LaRuC2 (Cmcm)

The starting structure is a guess, made by putting other elements into another crystal's structure, and relaxing or resizing it with learned potentials.

r2SCAN: meta-GGA DFT (our DFT code), gave the structure
PBEsol: plane-wave DFT (our DFT code), relaxed for itself
PET-OMat-S: machine-learned potential, relaxed for itself

Computing times, on virtual CPUs of a shared AMD EPYC server
Method | k-points | One run
r2SCAN (our DFT code) | 9×9×7 | 68 s on 1 CPU
r2SCAN (VASP) | 9×9×7 | not given
PBEsol (our DFT code) | 9×9×7 | 35 s on 1 CPU
SCAN (VASP) | 9×9×7 | not given
rMS-RPBEl (VASP) | 9×9×7 | not given
PET-OMat-S | n/a | under 1 s on 1 CPU
One run is the wall time to compute the 8-atom cell from scratch, at fixed geometry with those k-points, plus any analysis of its bands, orbitals and charges, which differs between methods.

The formation energy's elemental references include diamond-cubic C. The density of states is a broadened average over interpolated bands, and can be 20% or more from the value at the Fermi level itself.

data_LaRuC2
_symmetry_space_group_name_H-M 'Cmcm'
_symmetry_Int_Tables_number 63
_cell_length_a 4.362
_cell_length_b 9.852
_cell_length_c 5.336
_cell_angle_alpha 90
_cell_angle_beta 90
_cell_angle_gamma 90
loop_
_atom_site_label
_atom_site_fract_x
_atom_site_fract_y
_atom_site_fract_z
C1 0.3439 0.0788 0.25
Ru1 0 0 0
La1 0 0.3183 0.25

At 0 K, PET-OMat-S finds no imaginary vibration in a supercell of 64 atoms.

Property | Method and value
Formation energy (eV/atom) | r2SCAN gives −0.325, PBEsol gives −0.224, PET-OMat-S gives −0.230
Volume per atom (Å³) | r2SCAN gives 14.33, PBEsol gives 13.93, PET-OMat-S gives 14.50
Bulk modulus (GPa) | PBEsol gives 166, PET-OMat-S gives 140
Density of states at E_F (states/eV per atom) | r2SCAN gives 0.52, PBEsol gives 0.57
Shear modulus (GPa) | PBEsol gives 86, PET-OMat-S gives 66
Debye temperature from elasticity (K) | PBEsol gives 455, PET-OMat-S gives 402

It has no band gap in r2SCAN. All-electron WC in the program Elk has no result, as it failed a test of convergence.